Relaxed structures from a DFT study of an adlayer of PhEt on Mo(321)

They can include metastable forms and reference structures, such as a clean host or a free molecule. Learned potentials proposed many of the starting structures, and made any amorphous part.

A slab (C24H30Mo66), relaxed in rev-vdW-DF2 with the first 30 atoms held:
120
Lattice="9.9571 0 0 -1.9914 11.1768 0 0 0 30" pbc="T T F"
Mo 0 0 6
Mo 7.966 1.863 6
Mo 5.974 3.726 6
Mo 3.983 5.588 6
Mo 1.991 7.451 6
Mo 0 9.314 6
Mo 2.987 0.532 6.841
Mo 0.996 2.395 6.841
Mo 8.961 4.258 6.841
Mo 6.97 6.121 6.841
Mo 4.978 7.983 6.841
Mo 2.987 9.846 6.841
Mo 5.974 1.065 7.683
Mo 3.983 2.927 7.683
Mo 1.991 4.79 7.683
Mo 0 6.653 7.683
Mo 7.966 8.516 7.683
Mo 5.974 10.379 7.683
Mo 8.961 1.597 8.525
Mo 6.97 3.46 8.525
Mo 4.978 5.322 8.525
Mo 2.987 7.185 8.525
Mo 0.996 9.048 8.525
Mo -0.996 10.911 8.525
Mo 3.983 0.266 9.366
Mo 1.991 2.129 9.366
Mo 0 3.992 9.366
Mo 7.966 5.854 9.366
Mo 5.974 7.717 9.366
Mo 3.983 9.58 9.366
Mo 6.988 0.8 10.215
Mo 5.006 2.669 10.212
Mo 3.003 4.525 10.21
Mo 1.018 6.396 10.22
Mo -0.972 8.258 10.217
Mo 6.987 10.115 10.228
Mo 0.032 1.313 11.025
Mo 6.004 5.032 11.04
Mo 0.028 10.629 11.048
Mo 8.008 3.177 11.069
Mo 4.012 6.902 11.07
Mo 2.015 8.787 11.095
Mo 6.985 7.429 11.843
Mo 5.014 0.014 11.897
Mo 2.997 1.854 11.856
Mo 1.003 3.744 11.891
Mo -0.972 5.606 11.87
Mo 4.99 9.313 11.873
Mo 3.995 4.224 12.74
Mo 8.004 0.5 12.779
Mo 6.003 2.358 12.75
Mo 2.007 6.084 12.792
Mo 0.059 7.959 12.785
Mo 7.988 9.763 12.753
Mo 1.046 1.099 13.498
Mo 8.999 2.936 13.456
Mo 6.973 4.85 13.525
Mo 4.958 6.68 13.456
Mo 2.998 8.549 13.472
Mo 0.986 10.409 13.66
Mo 4.076 1.629 14.249
Mo 5.971 8.981 14.228
Mo 1.982 3.408 14.287
Mo -0.058 5.289 14.364
Mo 7.91 7.128 14.374
Mo 4.079 10.858 14.361
C 1.488 0.049 15.57
H 6.319 3.302 15.719
C 7.023 4.137 15.719
C 1.433 1.511 15.802
C 8.457 3.846 15.795
H -1.443 10.698 15.765
H 8.704 2.776 15.913
C 0.694 10.44 15.856
C 6.552 5.448 15.995
H 6.48 9.536 16.001
C 3.908 0.019 16.098
H 5.476 5.592 16.143
H -0.321 8.605 16.106
H 7.973 0.802 16.227
C 2.695 2.194 16.174
H 0.521 1.823 16.318
C 5.383 9.881 16.283
C 3.879 1.411 16.43
C -0.589 4.794 16.429
C -1.063 6.178 16.398
C 7.459 6.491 16.412
H 1.393 8.51 16.508
H 2.748 10.611 16.506
C 0.496 9.149 16.608
C 7.333 0.073 16.737
H 2.636 3.137 16.736
H 2.147 5.374 16.788
H 4.717 7.857 16.803
H -0.436 6.88 16.943
H 4.721 1.853 16.965
H 7.093 7.298 17.054
C 4.69 8.909 17.098
H 0.641 3.365 17.471
C 0.338 4.417 17.569
H 6.943 2.56 17.727
C 1.576 5.305 17.732
C 6.696 0.428 17.944
H 1.309 6.332 18.022
C 0.157 9.393 18.085
C 3.99 9.292 18.223
H -0.771 9.981 18.181
C 6.876 1.807 18.526
H -0.253 4.463 18.506
H 2.238 4.906 18.516
H 0.012 8.445 18.629
H 0.963 9.952 18.586
C 4.006 10.633 18.66
H 9.037 1.637 18.796
H 3.439 8.541 18.794
H 5.998 2.065 19.142
C 8.143 1.877 19.393
H 3.498 10.909 19.587
H 8.275 2.883 19.817
H 8.09 1.155 20.221

A slab (C24H30Mo66), relaxed in rev-vdW-DF2 with the first 30 atoms held:
120
Lattice="9.9571 0 0 -1.9914 11.1768 0 0 0 30" pbc="T T F"
Mo 0 0 6
Mo 7.966 1.863 6
Mo 5.974 3.726 6
Mo 3.983 5.588 6
Mo 1.991 7.451 6
Mo 0 9.314 6
Mo 2.987 0.532 6.841
Mo 0.996 2.395 6.841
Mo 8.961 4.258 6.841
Mo 6.97 6.121 6.841
Mo 4.978 7.983 6.841
Mo 2.987 9.846 6.841
Mo 5.974 1.065 7.683
Mo 3.983 2.927 7.683
Mo 1.991 4.79 7.683
Mo 0 6.653 7.683
Mo 7.966 8.516 7.683
Mo 5.974 10.379 7.683
Mo 8.961 1.597 8.525
Mo 6.97 3.46 8.525
Mo 4.978 5.322 8.525
Mo 2.987 7.185 8.525
Mo 0.996 9.048 8.525
Mo -0.996 10.911 8.525
Mo 3.983 0.266 9.366
Mo 1.991 2.129 9.366
Mo 0 3.992 9.366
Mo 7.966 5.854 9.366
Mo 5.974 7.717 9.366
Mo 3.983 9.58 9.366
Mo 6.988 0.8 10.215
Mo 5.006 2.669 10.212
Mo 3.003 4.525 10.21
Mo 1.017 6.395 10.22
Mo -0.972 8.258 10.217
Mo 6.987 10.115 10.228
Mo 0.032 1.313 11.024
Mo 6.004 5.032 11.04
Mo 0.028 10.629 11.049
Mo 8.008 3.176 11.069
Mo 4.012 6.902 11.07
Mo 2.015 8.786 11.095
Mo 6.985 7.429 11.843
Mo 5.013 0.014 11.896
Mo 2.997 1.853 11.856
Mo 1.003 3.744 11.891
Mo -0.972 5.606 11.87
Mo 4.99 9.313 11.872
Mo 3.995 4.223 12.74
Mo 8.003 0.499 12.779
Mo 6.003 2.357 12.751
Mo 2.006 6.084 12.792
Mo 0.059 7.958 12.785
Mo 7.988 9.762 12.753
Mo 1.045 1.099 13.497
Mo 8.999 2.935 13.456
Mo 6.973 4.849 13.525
Mo 4.958 6.679 13.456
Mo 2.998 8.549 13.472
Mo 0.987 10.409 13.661
Mo 4.075 1.626 14.25
Mo 5.971 8.979 14.227
Mo 1.983 3.408 14.287
Mo -0.059 5.288 14.364
Mo 7.91 7.126 14.375
Mo 4.081 10.857 14.361
C 1.481 0.053 15.57
H 6.323 3.297 15.719
C 7.027 4.133 15.72
C 1.432 1.514 15.802
C 8.461 3.843 15.797
H -1.452 10.706 15.763
H 8.709 2.773 15.916
C 0.683 10.44 15.858
C 6.554 5.443 15.996
H 6.472 9.517 16.004
C 3.9 0.013 16.101
H 5.477 5.585 16.143
H -0.342 8.611 16.106
H 7.977 0.787 16.226
C 2.696 2.194 16.174
H 0.521 1.831 16.317
C 5.374 9.869 16.281
C 3.877 1.406 16.431
C -0.587 4.793 16.43
C -1.063 6.177 16.398
C 7.459 6.487 16.413
H 1.371 8.505 16.51
H 2.739 10.602 16.507
C 0.478 9.149 16.609
C 7.332 0.062 16.735
H 2.641 3.137 16.736
H 2.151 5.373 16.782
H 4.693 7.85 16.799
H -0.436 6.88 16.942
H 4.721 1.844 16.968
H 7.091 7.293 17.055
C 4.674 8.902 17.095
H 0.646 3.368 17.475
C 0.343 4.42 17.57
H 6.955 2.55 17.732
C 1.582 5.309 17.727
C 6.702 0.419 17.945
H 1.315 6.338 18.012
C 0.137 9.396 18.086
C 3.982 9.286 18.224
H -0.783 9.995 18.18
C 6.896 1.794 18.53
H -0.246 4.47 18.508
H 2.244 4.914 18.513
H -0.021 8.449 18.628
H 0.948 9.944 18.59
C 4.008 10.627 18.663
H 9.061 1.615 18.767
H 3.428 8.538 18.796
H 6.029 2.054 19.16
C 8.177 1.854 19.378
H 3.507 10.905 19.593
H 8.32 2.857 19.806
H 8.134 1.128 20.203

A slab (C24H30Mo66), relaxed in rev-vdW-DF2 with the first 30 atoms held:
120
Lattice="9.9571 0 0 -1.9914 11.1768 0 0 0 30" pbc="T T F"
Mo 0 0 6
Mo 7.966 1.863 6
Mo 5.974 3.726 6
Mo 3.983 5.588 6
Mo 1.991 7.451 6
Mo 0 9.314 6
Mo 2.987 0.532 6.841
Mo 0.996 2.395 6.841
Mo 8.961 4.258 6.841
Mo 6.97 6.121 6.841
Mo 4.978 7.983 6.841
Mo 2.987 9.846 6.841
Mo 5.974 1.065 7.683
Mo 3.983 2.927 7.683
Mo 1.991 4.79 7.683
Mo 0 6.653 7.683
Mo 7.966 8.516 7.683
Mo 5.974 10.379 7.683
Mo 8.961 1.597 8.525
Mo 6.97 3.46 8.525
Mo 4.978 5.322 8.525
Mo 2.987 7.185 8.525
Mo 0.996 9.048 8.525
Mo -0.996 10.911 8.525
Mo 3.983 0.266 9.366
Mo 1.991 2.129 9.366
Mo 0 3.992 9.366
Mo 7.966 5.854 9.366
Mo 5.974 7.717 9.366
Mo 3.983 9.58 9.366
Mo 6.989 0.807 10.22
Mo 4.998 2.659 10.23
Mo 3.009 4.521 10.218
Mo 1.026 6.389 10.209
Mo -0.977 8.25 10.209
Mo 6.992 10.12 10.216
Mo 7.991 3.175 11.045
Mo 6.01 5.029 11.032
Mo 0.027 1.328 11.091
Mo 4.029 6.908 11.069
Mo 2.025 8.761 11.052
Mo 0.035 10.632 11.072
Mo 3.025 1.845 11.891
Mo 1.036 3.717 11.915
Mo -0.992 5.572 11.855
Mo 6.987 7.468 11.888
Mo 5.002 9.331 11.863
Mo 3.001 11.152 11.875
Mo 2.03 6.11 12.741
Mo 0.02 7.963 12.729
Mo 8.012 0.526 12.79
Mo 5.997 2.321 12.772
Mo 4.037 4.242 12.765
Mo 7.989 9.822 12.783
Mo 5.021 6.645 13.437
Mo 0.986 1.073 13.484
Mo 7.042 4.824 13.537
Mo 0.977 10.415 13.467
Mo 3.005 8.56 13.575
Mo 8.918 2.934 13.655
Mo 1.992 3.407 14.238
Mo 0.113 5.395 14.22
Mo 3.979 1.552 14.261
Mo 7.947 7.141 14.284
Mo 5.934 9.047 14.305
Mo 3.911 10.864 14.396
C 7.624 3.78 15.619
H 4.575 6.449 15.703
C 4.373 7.539 15.677
C 7.522 5.254 15.845
H 2.219 7.096 15.789
C 2.962 7.896 15.768
C 8.855 3.029 15.875
H 6.714 3.226 15.865
H 0.475 8.836 15.923
C 0.118 3.835 16.051
H 4.617 4.411 16.089
C 2.578 9.21 16.147
H 7.927 1.142 16.218
C 8.772 5.964 16.204
H 4.79 1.94 16.342
C 5.367 8.396 16.312
H 0.997 3.279 16.439
C 0.031 5.222 16.421
H 6.626 5.545 16.407
C 5.002 9.796 16.429
H 0.862 10.498 16.38
H 9.66 1.143 16.532
C 3.584 10.193 16.474
C 1.145 9.443 16.56
C 8.738 1.742 16.662
H 8.691 6.917 16.753
C 4.046 2.513 16.939
C 4.016 3.913 16.855
H 0.891 5.709 16.887
H 6.156 7.97 16.937
H 5.696 10.438 16.974
H 3.304 11.017 17.139
C 3.234 4.647 17.746
H 3.231 5.739 17.677
C 3.288 1.861 17.915
H 3.314 0.774 18
C 0.906 9.085 18.035
C 8.468 1.999 18.152
H 1.108 8.016 18.214
H 7.525 2.551 18.29
H -0.138 9.288 18.321
H 9.277 2.597 18.602
H 8.394 1.053 18.712
C 2.462 4.005 18.728
H 1.564 9.661 18.704
C 2.497 2.605 18.791
H 0.851 5.357 19.144
H 1.901 2.09 19.55
C 1.629 4.804 19.7
H 2.969 6.524 19.897
H 1.091 4.111 20.367
C 2.454 5.791 20.535
H 3.219 5.263 21.123
H 1.809 6.347 21.23

A slab (C24H30Mo66), relaxed in rev-vdW-DF2 with the first 30 atoms held:
120
Lattice="9.9571 0 0 -1.9914 11.1768 0 0 0 30" pbc="T T F"
Mo 0 0 6
Mo 7.966 1.863 6
Mo 5.974 3.726 6
Mo 3.983 5.588 6
Mo 1.991 7.451 6
Mo 0 9.314 6
Mo 2.987 0.532 6.841
Mo 0.996 2.395 6.841
Mo 8.961 4.258 6.841
Mo 6.97 6.121 6.841
Mo 4.978 7.983 6.841
Mo 2.987 9.846 6.841
Mo 5.974 1.065 7.683
Mo 3.983 2.927 7.683
Mo 1.991 4.79 7.683
Mo 0 6.653 7.683
Mo 7.966 8.516 7.683
Mo 5.974 10.379 7.683
Mo 8.961 1.597 8.525
Mo 6.97 3.46 8.525
Mo 4.978 5.322 8.525
Mo 2.987 7.185 8.525
Mo 0.996 9.048 8.525
Mo -0.996 10.911 8.525
Mo 3.983 0.266 9.366
Mo 1.991 2.129 9.366
Mo 0 3.992 9.366
Mo 7.966 5.854 9.366
Mo 5.974 7.717 9.366
Mo 3.983 9.58 9.366
Mo 6.992 0.798 10.219
Mo 5.008 2.663 10.21
Mo 3.003 4.521 10.211
Mo 1.016 6.389 10.219
Mo -0.975 8.258 10.216
Mo 6.99 10.117 10.228
Mo 0.033 1.312 11.038
Mo 6.004 5.03 11.044
Mo 0.026 10.627 11.042
Mo 8.015 3.181 11.073
Mo 4.011 6.9 11.073
Mo 2.02 8.773 11.091
Mo 2.995 1.847 11.859
Mo 1.009 3.742 11.905
Mo -0.974 5.604 11.868
Mo 6.978 7.43 11.855
Mo 5.017 9.3 11.895
Mo 3.033 11.163 11.912
Mo 6.022 2.378 12.747
Mo 3.999 4.23 12.739
Mo 8.037 0.524 12.779
Mo 2.005 6.088 12.793
Mo 0.041 7.971 12.781
Mo 7.992 9.78 12.756
Mo 1.077 1.103 13.53
Mo 9.011 2.943 13.475
Mo 6.969 4.843 13.532
Mo 4.951 6.679 13.464
Mo 2.971 8.503 13.485
Mo 0.968 10.38 13.63
Mo 4.111 1.651 14.229
Mo 5.947 9.028 14.238
Mo 3.991 10.855 14.232
Mo 1.993 3.409 14.299
Mo -0.065 5.317 14.347
Mo 7.862 7.168 14.361
C 1.673 0.01 15.582
C 7.01 4.149 15.735
C 1.581 1.48 15.819
H 6.315 3.307 15.753
C 8.444 3.871 15.786
C 0.909 10.437 15.848
H -1.239 10.636 15.805
H 8.702 2.801 15.898
C 6.533 5.461 15.992
H 0.121 8.465 16.011
C 4.116 0.06 16.059
H 5.456 5.599 16.143
C 2.827 2.185 16.206
C 4.035 1.438 16.443
H 0.673 1.761 16.359
C -0.601 4.827 16.408
C -1.086 6.208 16.384
C 7.435 6.513 16.399
H 3.004 10.674 16.437
H 1.768 8.626 16.61
C 0.782 9.126 16.59
H 2.746 3.132 16.758
H 2.137 5.429 16.757
H 6.377 9.492 16.804
H 8.801 0.662 16.928
H 4.882 1.913 16.945
H -0.467 6.918 16.929
H 7.076 7.305 17.062
H 4.829 7.582 17.26
H 0.671 3.392 17.365
C 0.346 4.43 17.522
C 5.537 9.611 17.508
C 1.57 5.333 17.701
H 7.748 1.757 17.839
C 4.697 8.529 17.787
C 8.311 0.809 17.906
H 1.282 6.35 18.008
C 0.234 9.323 18.011
H -0.822 9.632 17.978
C 5.368 10.846 18.151
H -0.23 4.42 18.471
H 2.239 4.932 18.478
H 0.795 10.104 18.548
H 0.291 8.396 18.604
C 3.68 8.665 18.731
H 0.117 1.731 18.824
C 9.361 0.918 19.022
H 3.025 7.821 18.955
C 4.331 10.968 19.086
H 7.938 11.158 19.116
C 3.501 9.888 19.381
H 6.172 0.748 19.595
H 8.879 1.115 19.991
H 2.705 10.001 20.12

A slab (C32H40Mo66), relaxed in rev-vdW-DF2 with the first 30 atoms held:
138
Lattice="9.9571 0 0 -1.9914 11.1768 0 0 0 30" pbc="T T F"
Mo 0 0 6
Mo 7.966 1.863 6
Mo 5.974 3.726 6
Mo 3.983 5.588 6
Mo 1.991 7.451 6
Mo 0 9.314 6
Mo 2.987 0.532 6.841
Mo 0.996 2.395 6.841
Mo 8.961 4.258 6.841
Mo 6.97 6.121 6.841
Mo 4.978 7.983 6.841
Mo 2.987 9.846 6.841
Mo 5.974 1.065 7.683
Mo 3.983 2.927 7.683
Mo 1.991 4.79 7.683
Mo 0 6.653 7.683
Mo 7.966 8.516 7.683
Mo 5.974 10.379 7.683
Mo 8.961 1.597 8.525
Mo 6.97 3.46 8.525
Mo 4.978 5.322 8.525
Mo 2.987 7.185 8.525
Mo 0.996 9.048 8.525
Mo -0.996 10.911 8.525
Mo 3.983 0.266 9.366
Mo 1.991 2.129 9.366
Mo 0 3.992 9.366
Mo 7.966 5.854 9.366
Mo 5.974 7.717 9.366
Mo 3.983 9.58 9.366
Mo 6.985 0.792 10.204
Mo 4.978 2.683 10.222
Mo 2.99 4.533 10.223
Mo 1.007 6.391 10.244
Mo -0.972 8.231 10.203
Mo 6.987 10.106 10.225
Mo 0.026 1.324 11.039
Mo 7.99 3.176 11.048
Mo 2.018 8.763 11.02
Mo 0.025 10.629 11.048
Mo 5.994 5.018 11.054
Mo 4.004 6.898 11.055
Mo 5.032 9.331 11.848
Mo 3.006 11.173 11.848
Mo 3.03 1.885 11.872
Mo 1.027 3.715 11.888
Mo -0.984 5.541 11.906
Mo 7.005 7.399 11.872
Mo 6.016 2.282 12.735
Mo 7.973 9.742 12.717
Mo 8.013 0.474 12.786
Mo 0.03 7.967 12.849
Mo 3.982 4.222 12.865
Mo 1.994 6.033 12.852
Mo 4.987 6.745 13.437
Mo 3.002 8.585 13.403
Mo 0.985 10.445 13.44
Mo 1.066 1.022 13.539
Mo 8.952 2.918 13.52
Mo 6.894 4.728 13.571
Mo 4.109 1.618 14.293
Mo 7.931 7.135 14.327
Mo 5.913 8.942 14.339
Mo 1.835 3.34 14.408
Mo -0.078 5.25 14.377
Mo 3.92 10.756 14.373
H 8.201 0.333 14.848
C 1.518 7.822 14.88
C 9.025 1.087 14.995
C 4.97 4.966 14.971
C 0.306 8.649 15.006
H 4.417 5.952 15.195
H 2.451 8.431 15.245
C 4.028 3.805 15.273
H 0.589 9.727 15.289
C 0.318 0.479 15.466
C 1.57 6.493 15.481
C 8.578 2.332 15.571
C 6.267 5.034 15.724
H 2.567 6.123 15.717
H 3.075 4.21 15.761
H -1.672 10.62 15.806
H 7.537 2.473 15.853
C -0.801 8.2 15.905
C 1.304 1.414 15.966
C -0.349 3.243 16.002
H 6.525 6.083 15.989
C 4.583 2.731 16.164
C 5.179 10.108 16.341
H 2.173 0.951 16.445
C 0.986 2.766 16.407
C 0.527 6.155 16.403
H -1.343 8.981 16.448
H 9.223 4.112 16.544
C -0.615 6.967 16.61
H 5.884 10.913 16.584
H 3.787 2.17 16.684
C 5.642 8.758 16.666
C 3.769 10.407 16.66
H 5.48 0.285 16.76
C 6.452 4.142 16.837
H 6.703 8.614 16.884
C 5.669 3.046 17.066
H 0.72 5.38 17.138
C 4.739 7.818 17.205
C 2.954 9.467 17.311
H 1.308 10.823 17.395
H 5.106 6.822 17.473
C 3.425 8.158 17.523
H 7.231 4.389 17.558
H 7.445 6.811 17.667
H 0.87 9.13 17.663
C 1.493 3.101 17.808
C 8.522 6.682 17.851
C 1.633 9.891 17.885
H 2.475 2.624 17.961
H 1.676 4.177 17.959
H 2.771 7.422 17.997
H 8.667 5.63 18.142
H 6.74 1.544 18.192
C 5.865 2.213 18.314
H 4.994 1.546 18.435
H 0.369 1.504 18.78
H -0.455 3.075 18.812
H -1.203 8.635 18.82
C 0.53 2.588 18.889
C -1.03 7.57 19.036
H 0.035 7.441 19.281
C 1.703 10.106 19.405
C 6.037 3.025 19.602
H 6.944 3.646 19.577
H 2.463 10.859 19.663
H 5.178 3.695 19.759
H 0.732 10.447 19.794
H 0.927 2.778 19.899
H 8.337 7.309 19.928
H 1.971 9.173 19.922
H 6.12 2.357 20.473

A slab (C32H40Mo66), relaxed in rev-vdW-DF2 with the first 30 atoms held:
138
Lattice="9.9571 0 0 -1.9914 11.1768 0 0 0 30" pbc="T T F"
Mo 0 0 6
Mo 7.966 1.863 6
Mo 5.974 3.726 6
Mo 3.983 5.588 6
Mo 1.991 7.451 6
Mo 0 9.314 6
Mo 2.987 0.532 6.841
Mo 0.996 2.395 6.841
Mo 8.961 4.258 6.841
Mo 6.97 6.121 6.841
Mo 4.978 7.983 6.841
Mo 2.987 9.846 6.841
Mo 5.974 1.065 7.683
Mo 3.983 2.927 7.683
Mo 1.991 4.79 7.683
Mo 0 6.653 7.683
Mo 7.966 8.516 7.683
Mo 5.974 10.379 7.683
Mo 8.961 1.597 8.525
Mo 6.97 3.46 8.525
Mo 4.978 5.322 8.525
Mo 2.987 7.185 8.525
Mo 0.996 9.048 8.525
Mo -0.996 10.911 8.525
Mo 3.983 0.266 9.366
Mo 1.991 2.129 9.366
Mo 0 3.992 9.366
Mo 7.966 5.854 9.366
Mo 5.974 7.717 9.366
Mo 3.983 9.58 9.366
Mo 6.985 0.793 10.204
Mo 4.978 2.683 10.222
Mo 2.99 4.533 10.222
Mo 1.007 6.391 10.244
Mo -0.972 8.231 10.203
Mo 6.988 10.106 10.225
Mo 0.027 1.324 11.039
Mo 7.991 3.176 11.048
Mo 2.018 8.763 11.02
Mo 0.025 10.629 11.048
Mo 5.994 5.018 11.053
Mo 4.004 6.899 11.054
Mo 5.032 9.332 11.848
Mo 3.006 11.173 11.848
Mo 3.03 1.886 11.872
Mo 1.028 3.716 11.888
Mo -0.984 5.542 11.906
Mo 7.005 7.4 11.873
Mo 6.017 2.283 12.735
Mo 7.973 9.742 12.718
Mo 8.014 0.475 12.786
Mo 3.983 4.223 12.864
Mo 1.995 6.034 12.851
Mo 0.031 7.968 12.85
Mo 4.986 6.747 13.435
Mo 3.002 8.585 13.403
Mo 0.986 10.445 13.44
Mo 1.068 1.024 13.54
Mo 8.954 2.919 13.521
Mo 6.895 4.729 13.57
Mo 4.111 1.62 14.293
Mo 7.926 7.132 14.329
Mo 5.912 8.944 14.339
Mo 1.838 3.342 14.407
Mo -0.077 5.249 14.377
Mo 3.92 10.757 14.372
H 8.205 0.334 14.849
C 1.517 7.82 14.881
C 9.028 1.089 14.997
C 4.971 4.971 14.968
C 0.307 8.651 15.005
H 4.414 5.955 15.192
H 2.452 8.427 15.245
C 4.034 3.808 15.273
H 0.594 9.727 15.29
C 0.323 0.483 15.468
C 1.565 6.493 15.486
C 8.581 2.332 15.574
C 6.269 5.047 15.721
H 2.561 6.121 15.724
H 3.081 4.209 15.763
H -1.666 10.625 15.812
H 7.537 2.474 15.85
C -0.802 8.205 15.903
C 1.309 1.42 15.965
C -0.349 3.244 16.01
H 6.52 6.098 15.986
C 4.596 2.734 16.16
C 5.173 10.114 16.341
H 2.178 0.958 16.445
C 0.988 2.771 16.408
C 0.521 6.16 16.407
H -1.346 8.989 16.439
H 9.221 4.112 16.553
C -0.618 6.977 16.614
H 5.875 10.921 16.583
H 3.804 2.169 16.682
C 5.64 8.765 16.666
C 3.762 10.409 16.658
H 5.468 0.286 16.756
C 6.458 4.156 16.834
H 6.701 8.625 16.885
C 5.682 3.055 17.062
H 0.71 5.384 17.143
C 4.739 7.824 17.207
C 2.95 9.467 17.31
H 1.297 10.817 17.389
H 5.109 6.83 17.476
C 3.425 8.161 17.525
H 7.236 4.408 17.554
H 7.439 6.816 17.665
H 0.868 9.123 17.669
C 1.505 3.109 17.805
H 2.495 2.646 17.947
C 8.516 6.698 17.855
C 1.628 9.89 17.884
H 1.674 4.188 17.957
H 2.773 7.424 18.001
H 6.731 1.512 18.149
H 8.668 5.65 18.157
C 5.888 2.214 18.304
H 4.997 1.582 18.453
H 0.411 1.495 18.785
H -0.432 3.056 18.828
H -1.229 8.663 18.806
C 0.559 2.581 18.894
C -1.051 7.601 19.034
H 0.013 7.482 19.289
C 1.701 10.115 19.402
H 7.076 3.587 19.536
C 6.141 3.01 19.587
H 2.455 10.876 19.653
H 5.321 3.72 19.778
H 0.728 10.453 19.792
H 0.964 2.775 19.9
H 8.311 7.345 19.924
H 1.977 9.189 19.926
H 6.223 2.334 20.452

A slab (C32H40Mo66), relaxed in rev-vdW-DF2 with the first 30 atoms held:
138
Lattice="9.9571 0 0 -1.9914 11.1768 0 0 0 30" pbc="T T F"
Mo 0 0 6
Mo 7.966 1.863 6
Mo 5.974 3.726 6
Mo 3.983 5.588 6
Mo 1.991 7.451 6
Mo 0 9.314 6
Mo 2.987 0.532 6.841
Mo 0.996 2.395 6.841
Mo 8.961 4.258 6.841
Mo 6.97 6.121 6.841
Mo 4.978 7.983 6.841
Mo 2.987 9.846 6.841
Mo 5.974 1.065 7.683
Mo 3.983 2.927 7.683
Mo 1.991 4.79 7.683
Mo 0 6.653 7.683
Mo 7.966 8.516 7.683
Mo 5.974 10.379 7.683
Mo 8.961 1.597 8.525
Mo 6.97 3.46 8.525
Mo 4.978 5.322 8.525
Mo 2.987 7.185 8.525
Mo 0.996 9.048 8.525
Mo -0.996 10.911 8.525
Mo 3.983 0.266 9.366
Mo 1.991 2.129 9.366
Mo 0 3.992 9.366
Mo 7.966 5.854 9.366
Mo 5.974 7.717 9.366
Mo 3.983 9.58 9.366
Mo 6.986 0.793 10.207
Mo 4.978 2.68 10.223
Mo 2.994 4.53 10.225
Mo 1.008 6.392 10.236
Mo -0.969 8.234 10.194
Mo 6.984 10.112 10.221
Mo 0.026 1.328 11.045
Mo 7.984 3.179 11.05
Mo 2.024 8.757 11.03
Mo 5.998 5.017 11.057
Mo 4.009 6.895 11.052
Mo 0.03 10.631 11.054
Mo 5.032 9.325 11.849
Mo 3.02 1.873 11.878
Mo 1.024 3.723 11.879
Mo -0.982 5.551 11.905
Mo 7.002 7.404 11.855
Mo 3.01 11.166 11.865
Mo 6.007 2.295 12.741
Mo 7.975 9.761 12.687
Mo 7.994 0.473 12.801
Mo 1.995 6.034 12.848
Mo 0.025 7.972 12.845
Mo 3.993 4.217 12.857
Mo 4.992 6.713 13.446
Mo 3.002 8.553 13.413
Mo 0.979 10.452 13.442
Mo 1.039 1.021 13.545
Mo 8.958 2.929 13.499
Mo 6.906 4.749 13.586
Mo 4.102 1.608 14.306
Mo 7.987 7.21 14.326
Mo 5.929 8.899 14.302
Mo 1.833 3.342 14.351
Mo -0.057 5.279 14.385
Mo 3.915 10.791 14.355
H 8.241 0.348 14.851
C 1.49 7.873 14.916
C 9.049 1.126 14.976
C 4.957 4.947 14.991
C 0.237 8.628 15.06
H 4.441 5.95 15.224
C 3.973 3.818 15.257
H 2.387 8.534 15.27
H 0.435 9.73 15.286
C 8.567 2.378 15.527
C 1.598 6.536 15.492
C 0.315 0.543 15.573
H 3.018 4.272 15.695
H 2.612 6.191 15.686
H -1.65 10.643 15.746
C 6.24 4.939 15.76
H 7.547 2.493 15.889
C -0.345 3.305 15.9
H 6.557 5.963 16.018
C -0.83 8.134 15.989
C 4.441 2.734 16.188
C 1.125 1.367 16.399
C 0.931 2.772 16.427
H -0.731 4.186 16.425
C 0.592 6.123 16.421
C 5.656 9.982 16.459
H 6.652 10.419 16.499
H 6.686 0.767 16.612
C -0.601 6.86 16.632
H -1.373 8.883 16.578
C 4.543 10.859 16.615
H 3.586 2.238 16.669
C 5.505 8.577 16.684
C 6.369 4.044 16.88
H 6.399 7.989 16.884
C 3.289 10.321 16.933
C 5.508 3.014 17.121
H 0.837 5.337 17.14
H 0.348 10.911 17.099
H 2.451 10.993 17.108
H 1.42 3.328 17.237
C 4.268 8.113 17.236
C 3.19 8.955 17.389
C 1.897 0.666 17.487
H 7.134 4.263 17.628
H 7.449 6.566 17.633
H 4.214 7.087 17.618
H 1.062 8.839 17.708
C 8.526 6.489 17.844
H 2.718 1.285 17.878
H 8.715 5.433 18.096
C 2.001 8.573 18.223
H -1.871 10.871 18.335
H 5.185 1.292 18.395
H 1.985 7.481 18.358
C 5.511 2.341 18.473
C 0.949 0.344 18.657
H 6.541 2.316 18.869
H -1.261 8.413 18.881
H 0.509 1.266 19.065
H 3.568 3.138 19.09
C -1.127 7.34 19.084
H -0.096 7.186 19.429
C 4.601 3.074 19.471
H 2.057 10.361 19.487
H -0.5 11.01 19.465
H 4.955 4.103 19.636
C 2.045 9.266 19.595
H 8.151 7.067 19.905
H 2.954 8.978 20.143
H 1.172 8.997 20.208
H 4.572 2.556 20.442
